Relaxed point defects in TiSi (Pnma)

Each is one defect in a periodic cell, named by the atoms that it adds and removes. Nearby atoms may have rearranged, and its site needn't be the most stable one. Unless it was free, the lattice is the bulk crystal's, which may come from another functional.

One Ti vacancy (Si32Ti31), relaxed in r2SCAN:
63
Lattice="0 0 9.9793 6.5083 -7.262 -4.9897 6.5083 7.262 4.9897" pbc="T T T"
Si 6.824 -6.354 -1.783
Ti 8.621 -4.523 -1.832
Si 6.774 -2.738 -1.79
Si 3.546 -2.71 -0.691
Si 10.049 -2.725 -0.72
Ti 5.365 -4.552 -0.646
Ti 7.65 -2.731 0.632
Ti 7.647 0.908 0.644
Si 2.875 -0.859 0.71
Si 9.474 -0.911 0.725
Si 6.231 -4.556 1.777
Si 6.223 -0.913 1.773
Ti 4.406 -2.726 1.854
Ti 4.411 0.908 1.854
Ti 10.904 0.908 1.86
Ti 8.629 -4.521 3.116
Ti 8.623 -0.912 3.141
Ti 8.623 2.728 3.141
Si 6.794 -2.727 3.221
Ti 2.112 -0.924 3.158
Si 6.797 0.908 3.216
Si 6.794 4.542 3.221
Si 6.826 -6.354 3.28
Ti 5.336 -4.538 4.333
Si 3.54 -2.721 4.27
Si 10.055 -2.736 4.299
Ti 11.873 -0.895 4.343
Si 3.541 0.908 4.26
Si 10.053 0.908 4.266
Ti 5.364 -0.907 4.351
Ti 5.364 2.722 4.351
Ti 7.66 -2.707 5.631
Ti 1.14 0.908 5.628
Ti 7.662 0.908 5.633
Ti 7.66 4.523 5.631
Si 2.977 -0.905 5.715
Si 9.491 -0.903 5.714
Si 2.977 2.721 5.715
Si 9.491 2.719 5.714
Si 6.31 -4.594 6.71
Si 6.31 6.409 6.71
Si 6.224 -0.907 6.766
Ti 10.913 0.908 6.844
Si 6.224 2.723 6.766
Ti 4.403 -2.728 6.863
Ti 4.409 0.908 6.853
Ti 4.403 4.543 6.863
Ti 2.121 -0.926 8.106
Ti 8.615 -0.92 8.123
Ti 8.615 2.736 8.123
Si 6.803 0.908 8.207
Si 6.774 4.553 8.189
Ti 5.372 -0.898 9.341
Ti 11.844 -0.909 9.322
Si 3.504 0.908 9.255
Si 10.04 0.908 9.261
Ti 5.372 2.714 9.341
Ti 7.65 4.547 10.612
Si 2.875 2.674 10.689
Si 9.474 2.727 10.704
Si 6.223 2.728 11.753
Ti 4.406 4.541 11.834
Si 6.231 6.372 11.756

One Si vacancy (Si31Ti32, net moment 1.2 μB), relaxed in r2SCAN:
63
Lattice="0 0 9.9793 6.5083 -7.262 -4.9897 6.5083 7.262 4.9897" pbc="T T T"
Si 6.27 -4.633 -3.112
Ti 8.637 -4.515 -1.858
Si 6.791 -2.74 -1.785
Si 3.544 -2.729 -0.727
Si 10.056 -2.719 -0.728
Ti 5.367 -4.531 -0.633
Ti 11.884 -0.911 -0.607
Ti 7.652 -2.732 0.634
Ti 1.165 0.908 0.636
Ti 7.648 0.908 0.631
Si 2.974 -0.912 0.718
Si 9.471 -0.907 0.719
Si 6.226 -4.541 1.784
Ti 4.399 -2.729 1.847
Si 6.22 -0.909 1.769
Ti 10.883 0.908 1.849
Ti 4.387 0.908 1.858
Ti 8.615 -4.537 3.139
Ti 2.129 -0.931 3.131
Ti 8.61 -0.898 3.137
Ti 8.61 2.714 3.137
Si 6.792 -6.354 3.228
Si 6.787 -2.72 3.22
Si 6.782 0.908 3.212
Si 6.787 4.536 3.22
Si 10.097 0.908 4.247
Si 3.547 -2.728 4.262
Si 10.052 -2.717 4.262
Ti 5.352 -0.899 4.348
Si 3.487 0.908 4.258
Ti 5.352 2.715 4.348
Ti 5.376 -4.535 4.382
Ti 11.876 -0.916 4.357
Ti 7.648 -2.737 5.635
Ti 1.148 0.908 5.647
Ti 7.653 0.908 5.622
Ti 7.648 4.552 5.635
Si 2.974 -0.916 5.716
Si 9.48 -0.903 5.701
Si 2.974 2.732 5.716
Si 9.48 2.718 5.701
Ti 4.421 -2.748 6.837
Si 6.225 -0.91 6.758
Ti 4.401 0.908 6.841
Ti 10.913 0.908 6.836
Si 6.225 2.726 6.758
Ti 4.421 4.564 6.837
Si 6.27 6.449 6.867
Ti 2.107 -0.91 8.129
Ti 8.615 -0.912 8.117
Ti 8.615 2.727 8.117
Si 6.794 0.908 8.197
Si 6.791 4.556 8.194
Ti 5.365 -0.912 9.33
Si 3.541 0.908 9.257
Si 10.056 0.908 9.255
Ti 5.365 2.727 9.33
Ti 7.652 4.548 10.613
Si 2.974 2.727 10.697
Si 9.471 2.722 10.698
Si 6.22 2.724 11.749
Ti 4.399 4.544 11.826
Si 6.226 6.357 11.764
